Relaxed structures from a DFT study of tBuCOOH adsorbed on bare Co(0001)

They can include metastable forms and reference structures, such as a clean host or a free molecule. Learned potentials proposed many of the starting structures, and made any amorphous part.

A slab (C5Co64H10O2, net moment 115.5 μB), relaxed in r2SCAN+rVV10 with the first 32 atoms held:
81
Lattice="9.8533 0 0 -4.9267 8.5332 0 0 0 27" pbc="T T F"
Co 0 1.422 5
Co 2.463 1.422 5
Co 4.927 1.422 5
Co 7.39 1.422 5
Co -1.232 3.555 5
Co 1.232 3.555 5
Co 3.695 3.555 5
Co 6.158 3.555 5
Co -2.463 5.689 5
Co 0 5.689 5
Co 2.463 5.689 5
Co 4.927 5.689 5
Co -3.695 7.822 5
Co -1.232 7.822 5
Co 1.232 7.822 5
Co 3.695 7.822 5
Co 1.232 0.711 7.001
Co 3.695 0.711 7.001
Co 6.158 0.711 7.001
Co 8.622 0.711 7.001
Co 0 2.844 7.001
Co 2.463 2.844 7.001
Co 4.927 2.844 7.001
Co 7.39 2.844 7.001
Co -1.232 4.978 7.001
Co 1.232 4.978 7.001
Co 3.695 4.978 7.001
Co 6.158 4.978 7.001
Co -2.463 7.111 7.001
Co 0 7.111 7.001
Co 2.463 7.111 7.001
Co 4.927 7.111 7.001
Co -0.034 1.439 9.069
Co 2.411 1.442 9.071
Co 4.886 1.446 9.056
Co 7.346 1.449 9.062
Co -1.276 3.579 9.052
Co 1.188 3.581 9.061
Co 3.654 3.576 9.052
Co 6.119 3.578 9.062
Co -2.509 5.722 9.073
Co -0.04 5.711 9.057
Co 2.416 5.711 9.06
Co 4.886 5.711 9.054
Co -3.73 7.848 9.115
Co -1.285 7.839 9.074
Co 1.187 7.848 9.053
Co 3.653 7.847 9.052
Co 3.689 0.748 10.965
Co 6.126 0.726 10.992
Co 8.567 0.738 10.98
Co -0.039 2.858 10.987
Co 2.428 2.868 10.983
Co 4.888 2.869 10.99
Co 7.364 2.869 10.997
Co -1.271 4.995 10.978
Co 1.19 4.992 10.99
Co 3.654 4.992 10.98
Co 6.12 4.98 10.982
Co -0.031 7.129 10.978
Co 2.422 7.131 10.979
Co 4.842 7.101 10.982
Co 1.196 0.768 11.085
Co -2.469 7.115 11.092
O -3.442 8.113 12.752
H 0.018 1.237 13.239
H 4.911 5.762 13.885
H -2.435 5.981 13.869
C -3.978 8.26 13.87
O 0.153 0.737 14.097
C -2.468 6.531 14.812
H -1.621 7.22 14.829
C 4.884 6.275 14.85
H 3.922 6.781 14.947
C -3.795 7.268 14.987
H 4.969 5.526 15.64
H -2.348 5.815 15.627
C -3.857 7.973 16.344
H 1.868 0.178 16.441
H -4.811 8.477 16.49
H -3.733 7.229 17.132

A slab (C5Co64H10O2, net moment 115.5 μB), relaxed in r2SCAN+rVV10 with the first 32 atoms held:
81
Lattice="9.8533 0 0 -4.9267 8.5332 0 0 0 27" pbc="T T F"
Co 0 1.422 5
Co 2.463 1.422 5
Co 4.927 1.422 5
Co 7.39 1.422 5
Co -1.232 3.555 5
Co 1.232 3.555 5
Co 3.695 3.555 5
Co 6.158 3.555 5
Co -2.463 5.689 5
Co 0 5.689 5
Co 2.463 5.689 5
Co 4.927 5.689 5
Co -3.695 7.822 5
Co -1.232 7.822 5
Co 1.232 7.822 5
Co 3.695 7.822 5
Co 1.232 0.711 7.001
Co 3.695 0.711 7.001
Co 6.158 0.711 7.001
Co 8.622 0.711 7.001
Co 0 2.844 7.001
Co 2.463 2.844 7.001
Co 4.927 2.844 7.001
Co 7.39 2.844 7.001
Co -1.232 4.978 7.001
Co 1.232 4.978 7.001
Co 3.695 4.978 7.001
Co 6.158 4.978 7.001
Co -2.463 7.111 7.001
Co 0 7.111 7.001
Co 2.463 7.111 7.001
Co 4.927 7.111 7.001
Co -0.05 1.44 9.071
Co 2.422 1.45 9.062
Co 4.883 1.447 9.056
Co 7.358 1.442 9.07
Co -1.273 3.582 9.061
Co 1.191 3.579 9.051
Co 3.65 3.578 9.062
Co 6.115 3.578 9.053
Co -2.502 5.711 9.061
Co -0.045 5.711 9.057
Co 2.423 5.723 9.073
Co 4.882 5.713 9.055
Co -3.739 7.848 9.053
Co -1.273 7.849 9.053
Co 1.2 7.839 9.073
Co 3.646 7.849 9.116
Co 1.213 0.738 10.982
Co 3.654 0.727 10.992
Co 6.091 0.749 10.964
Co -0.033 2.858 10.989
Co 2.415 2.87 10.997
Co 4.892 2.87 10.989
Co 7.353 2.869 10.982
Co -1.262 4.992 10.99
Co 1.198 4.996 10.979
Co 3.661 4.982 10.982
Co 6.127 4.993 10.98
Co -2.494 7.131 10.98
Co -0.042 7.13 10.979
Co 4.939 7.103 10.982
Co 8.583 0.769 11.085
Co 2.398 7.116 11.09
O 3.361 8.121 12.757
H -0.091 1.239 13.244
H 4.82 5.759 13.894
H 2.317 6.015 13.881
C 3.893 8.27 13.877
O -0.231 0.742 14.103
C 2.359 6.566 14.823
H 1.523 7.269 14.84
C 4.857 6.272 14.859
H 5.827 6.763 14.954
C 3.698 7.283 14.996
H 4.76 5.525 15.649
H 2.229 5.854 15.64
H 7.912 0.207 16.449
C 3.772 7.989 16.352
H 4.735 8.478 16.496
H 3.637 7.249 17.141

A slab (C5Co64H10O2, net moment 115.5 μB), relaxed in r2SCAN+rVV10 with the first 32 atoms held:
81
Lattice="9.8533 0 0 -4.9267 8.5332 0 0 0 27" pbc="T T F"
Co 0 1.422 5
Co 2.463 1.422 5
Co 4.927 1.422 5
Co 7.39 1.422 5
Co -1.232 3.555 5
Co 1.232 3.555 5
Co 3.695 3.555 5
Co 6.158 3.555 5
Co -2.463 5.689 5
Co 0 5.689 5
Co 2.463 5.689 5
Co 4.927 5.689 5
Co -3.695 7.822 5
Co -1.232 7.822 5
Co 1.232 7.822 5
Co 3.695 7.822 5
Co 1.232 0.711 7.001
Co 3.695 0.711 7.001
Co 6.158 0.711 7.001
Co 8.622 0.711 7.001
Co 0 2.844 7.001
Co 2.463 2.844 7.001
Co 4.927 2.844 7.001
Co 7.39 2.844 7.001
Co -1.232 4.978 7.001
Co 1.232 4.978 7.001
Co 3.695 4.978 7.001
Co 6.158 4.978 7.001
Co -2.463 7.111 7.001
Co 0 7.111 7.001
Co 2.463 7.111 7.001
Co 4.927 7.111 7.001
Co -0.034 1.44 9.073
Co 2.408 1.442 9.071
Co 4.887 1.448 9.053
Co 7.348 1.449 9.064
Co -1.275 3.578 9.05
Co 1.19 3.585 9.058
Co 3.654 3.577 9.051
Co 6.119 3.579 9.064
Co -2.509 5.722 9.069
Co -0.041 5.712 9.061
Co 2.417 5.711 9.062
Co 4.887 5.711 9.055
Co -1.283 7.838 9.068
Co 1.187 7.849 9.054
Co 3.652 7.847 9.055
Co -3.736 7.851 9.116
Co 6.125 0.727 10.99
Co 8.575 0.736 10.984
Co 3.692 0.752 10.954
Co -0.037 2.862 10.979
Co 2.428 2.872 10.978
Co 4.889 2.871 10.99
Co 7.365 2.872 10.994
Co -1.273 5.001 10.984
Co 1.187 4.996 10.995
Co 3.653 4.991 10.982
Co 6.122 4.985 10.989
Co -0.032 7.129 10.983
Co 2.417 7.129 10.982
Co 4.838 7.1 10.983
Co 1.201 0.763 11.096
Co -2.47 7.119 11.077
O -3.208 8.041 12.764
H -1.757 6.405 13.337
H 0.165 1.225 13.917
C -2.824 7.833 13.931
H 2.59 1.912 13.992
O -2.006 6.848 14.195
C 0.283 0.694 14.864
H 4.505 8.393 14.876
C 2.694 1.407 14.956
C 1.722 0.212 15.064
H 3.732 1.088 15.071
H 0.022 1.378 15.673
H 2.458 2.121 15.747
C -3.042 8.047 16.413
H -3.689 7.172 16.486
H -2.013 7.727 16.577
H 1.609 0.211 17.206

A slab (C5Co64H10O2, net moment 115.6 μB), relaxed in r2SCAN+rVV10 with the first 32 atoms held:
81
Lattice="9.8533 0 0 -4.9267 8.5332 0 0 0 27" pbc="T T F"
Co 0 1.422 5
Co 2.463 1.422 5
Co 4.927 1.422 5
Co 7.39 1.422 5
Co -1.232 3.555 5
Co 1.232 3.555 5
Co 3.695 3.555 5
Co 6.158 3.555 5
Co -2.463 5.689 5
Co 0 5.689 5
Co 2.463 5.689 5
Co 4.927 5.689 5
Co -3.695 7.822 5
Co -1.232 7.822 5
Co 1.232 7.822 5
Co 3.695 7.822 5
Co 1.232 0.711 7.001
Co 3.695 0.711 7.001
Co 6.158 0.711 7.001
Co 8.622 0.711 7.001
Co 0 2.844 7.001
Co 2.463 2.844 7.001
Co 4.927 2.844 7.001
Co 7.39 2.844 7.001
Co -1.232 4.978 7.001
Co 1.232 4.978 7.001
Co 3.695 4.978 7.001
Co 6.158 4.978 7.001
Co -2.463 7.111 7.001
Co 0 7.111 7.001
Co 2.463 7.111 7.001
Co 4.927 7.111 7.001
Co -0.041 1.446 9.051
Co 2.418 1.445 9.063
Co 4.883 1.445 9.053
Co 7.348 1.448 9.061
Co -1.277 3.578 9.057
Co 1.191 3.589 9.072
Co 3.65 3.58 9.054
Co 6.119 3.578 9.061
Co -2.505 5.716 9.053
Co -0.032 5.706 9.073
Co 2.414 5.716 9.117
Co 4.883 5.715 9.053
Co -3.736 7.85 9.063
Co -1.276 7.847 9.056
Co 1.199 7.843 9.07
Co 3.645 7.84 9.071
Co 1.183 0.737 10.997
Co 3.66 0.737 10.99
Co 6.121 0.736 10.982
Co 8.588 0.725 10.989
Co 2.429 2.849 10.982
Co -0.033 2.863 10.979
Co 4.895 2.86 10.98
Co 7.36 2.859 10.99
Co -1.274 4.997 10.979
Co 3.707 4.97 10.982
Co 6.127 4.998 10.98
Co -2.505 7.127 10.992
Co -0.068 7.149 10.964
Co 4.907 7.138 10.982
Co 1.166 4.983 11.091
Co 2.424 7.169 11.085
O 2.12 5.994 12.758
H 3.588 7.649 13.249
H 3.596 3.646 13.908
H 1.09 3.875 13.878
C 2.646 6.145 13.88
O 3.446 7.153 14.108
C 1.119 4.431 14.819
H 0.277 5.126 14.825
C 3.619 4.159 14.874
H 4.584 4.659 14.978
C 2.45 5.16 14.999
H 0.988 3.721 15.637
H 3.522 3.411 15.663
C 2.507 5.87 16.354
H 1.712 6.612 16.444
H 3.463 6.37 16.504
H 2.374 5.13 17.144

A slab (C5Co64H10O2, net moment 103.7 μB), relaxed in rev-vdW-DF2 with the first 32 atoms held:
81
Lattice="9.8918 0 0 -4.9459 8.5665 0 0 0 27.1053" pbc="T T F"
Co 0 1.428 5.019
Co 2.473 1.428 5.019
Co 4.946 1.428 5.019
Co 7.419 1.428 5.019
Co -1.237 3.569 5.019
Co 1.237 3.569 5.019
Co 3.709 3.569 5.019
Co 6.182 3.569 5.019
Co -2.473 5.711 5.019
Co 0 5.711 5.019
Co 2.473 5.711 5.019
Co 4.946 5.711 5.019
Co -3.709 7.853 5.019
Co -1.237 7.853 5.019
Co 1.237 7.853 5.019
Co 3.709 7.853 5.019
Co 1.237 0.714 7.028
Co 3.709 0.714 7.028
Co 6.182 0.714 7.028
Co 8.656 0.714 7.028
Co 0 2.855 7.028
Co 2.473 2.855 7.028
Co 4.946 2.855 7.028
Co 7.419 2.855 7.028
Co -1.237 4.997 7.028
Co 1.237 4.997 7.028
Co 3.709 4.997 7.028
Co 6.182 4.997 7.028
Co -2.473 7.139 7.028
Co 0 7.139 7.028
Co 2.473 7.139 7.028
Co 4.946 7.139 7.028
Co 0.025 1.415 9.084
Co 2.468 1.414 9.087
Co 4.956 1.424 9.066
Co 7.428 1.426 9.063
Co -1.229 3.561 9.065
Co 1.248 3.566 9.062
Co 3.721 3.561 9.066
Co 6.193 3.563 9.072
Co -2.464 5.705 9.067
Co 0.01 5.705 9.069
Co 2.483 5.705 9.069
Co 4.958 5.704 9.065
Co -1.224 7.846 9.062
Co 1.247 7.847 9.068
Co 3.717 7.845 9.057
Co -3.699 7.865 9.086
Co 3.741 0.711 10.995
Co 6.194 0.71 11.015
Co 8.64 0.708 10.989
Co 7.431 2.849 11.022
Co -0.002 2.868 10.998
Co 2.486 2.868 11.002
Co 4.957 2.854 11.015
Co -1.227 4.987 11.017
Co 1.243 4.993 11.016
Co 3.716 4.992 11.015
Co 6.189 4.987 11.015
Co -2.455 7.112 10.997
Co 0.013 7.131 11.013
Co 2.479 7.134 11.015
Co 4.939 7.117 10.992
Co 1.234 0.718 11.132
O 1.461 0.398 13.106
H -0.504 1.672 13.111
C 0.736 0.601 14.096
O -0.349 1.355 14.059
H 5.239 6.575 14.561
H -2.23 7.346 14.653
H 3.15 0.323 15.42
C 5.022 7.232 15.417
H 3.964 7.525 15.374
C -3.943 8.472 15.418
C -2.477 8.028 15.478
H 5.191 6.661 16.342
H -2.296 7.506 16.429
C 0.66 0.824 16.599
H -0.392 1.134 16.578
H 1.287 1.729 16.592
H 0.847 0.287 17.54

A slab (C5Co64H10O2, net moment 105.7 μB), relaxed in vdW-DF2 with the first 32 atoms held:
81
Lattice="10.2031 0 0 -5.1016 8.8362 0 0 0 27.9585" pbc="T T F"
Co 0 1.472 5.178
Co 2.55 1.472 5.178
Co 5.102 1.472 5.178
Co 7.652 1.472 5.178
Co -1.276 3.681 5.178
Co 1.276 3.681 5.178
Co 3.826 3.681 5.178
Co 6.377 3.681 5.178
Co -2.55 5.891 5.178
Co 0 5.891 5.178
Co 2.55 5.891 5.178
Co 5.102 5.891 5.178
Co -3.826 8.1 5.178
Co -1.276 8.1 5.178
Co 1.276 8.1 5.178
Co 3.826 8.1 5.178
Co 1.276 0.736 7.249
Co 3.826 0.736 7.249
Co 6.377 0.736 7.249
Co 8.928 0.736 7.249
Co 0 2.945 7.249
Co 2.55 2.945 7.249
Co 5.102 2.945 7.249
Co 7.652 2.945 7.249
Co -1.276 5.155 7.249
Co 1.276 5.155 7.249
Co 3.826 5.155 7.249
Co 6.377 5.155 7.249
Co -2.55 7.363 7.249
Co 0 7.363 7.249
Co 2.55 7.363 7.249
Co 5.102 7.363 7.249
Co 3.836 8.09 9.345
Co 0.03 1.457 9.378
Co 2.546 1.455 9.382
Co 5.115 1.467 9.353
Co 7.664 1.47 9.351
Co -1.266 3.672 9.353
Co 1.289 3.676 9.351
Co 3.841 3.671 9.353
Co 6.391 3.674 9.362
Co -2.539 5.881 9.353
Co 0.013 5.882 9.358
Co 2.563 5.883 9.358
Co 5.117 5.88 9.351
Co -3.812 8.114 9.381
Co -1.259 8.091 9.351
Co 1.288 8.092 9.357
Co 3.865 0.731 11.339
Co 8.912 0.729 11.334
Co -0.002 2.958 11.346
Co 2.568 2.958 11.346
Co -2.528 7.331 11.338
Co 5.096 7.336 11.334
Co 6.391 0.731 11.36
Co 5.115 2.942 11.36
Co 7.668 2.937 11.367
Co -1.264 5.142 11.362
Co 1.285 5.148 11.362
Co 3.836 5.147 11.36
Co 6.386 5.143 11.361
Co 0.016 7.354 11.359
Co 2.56 7.356 11.36
Co 1.275 0.74 11.493
O 1.484 0.435 13.599
H -0.516 1.676 13.697
C 0.758 0.551 14.596
O -0.363 1.298 14.604
H 5.436 6.743 14.947
H -2.335 7.554 15.096
C 5.203 7.35 15.826
H 4.148 7.628 15.787
H 3.166 0.214 15.944
C -2.599 8.183 15.947
C -4.084 8.615 15.892
H 5.371 6.743 16.718
H -2.423 7.617 16.864
C 0.653 0.634 17.132
H -0.398 0.919 17.129
H 1.256 1.546 17.17
H 0.853 0.057 18.038

The free adsorbate (C5H10O2), relaxed in rev-vdW-DF2:
17
C5H10O2
C -0.288 1.139 -0.989
C -0.13 -0.015 0.019
C -1.394 -0.878 0.039
C 0.148 0.554 1.423
C 1.055 -0.879 -0.403
O 1.02 -2.059 -0.679
O 2.221 -0.167 -0.441
H -0.466 0.756 -2.005
H 0.603 1.779 -1.009
H -1.153 1.755 -0.703
H -2.253 -0.263 0.343
H -1.601 -1.302 -0.953
H -1.294 -1.713 0.745
H 1.042 1.19 1.429
H -0.713 1.158 1.747
H 0.29 -0.254 2.157
H 2.913 -0.8 -0.72

The free adsorbate (C5H10O2), relaxed in vdW-DF2:
17
C5H10O2
C -0.291 1.148 -0.998
C -0.129 -0.017 0.019
C -1.409 -0.883 0.04
C 0.148 0.557 1.438
C 1.062 -0.892 -0.406
O 1.03 -2.075 -0.676
O 2.245 -0.169 -0.454
H -0.459 0.766 -2.008
H 0.591 1.788 -1.013
H -1.155 1.755 -0.718
H -2.259 -0.267 0.342
H -1.618 -1.302 -0.945
H -1.314 -1.712 0.742
H 1.035 1.191 1.443
H -0.708 1.154 1.759
H 0.292 -0.246 2.164
H 2.939 -0.797 -0.729
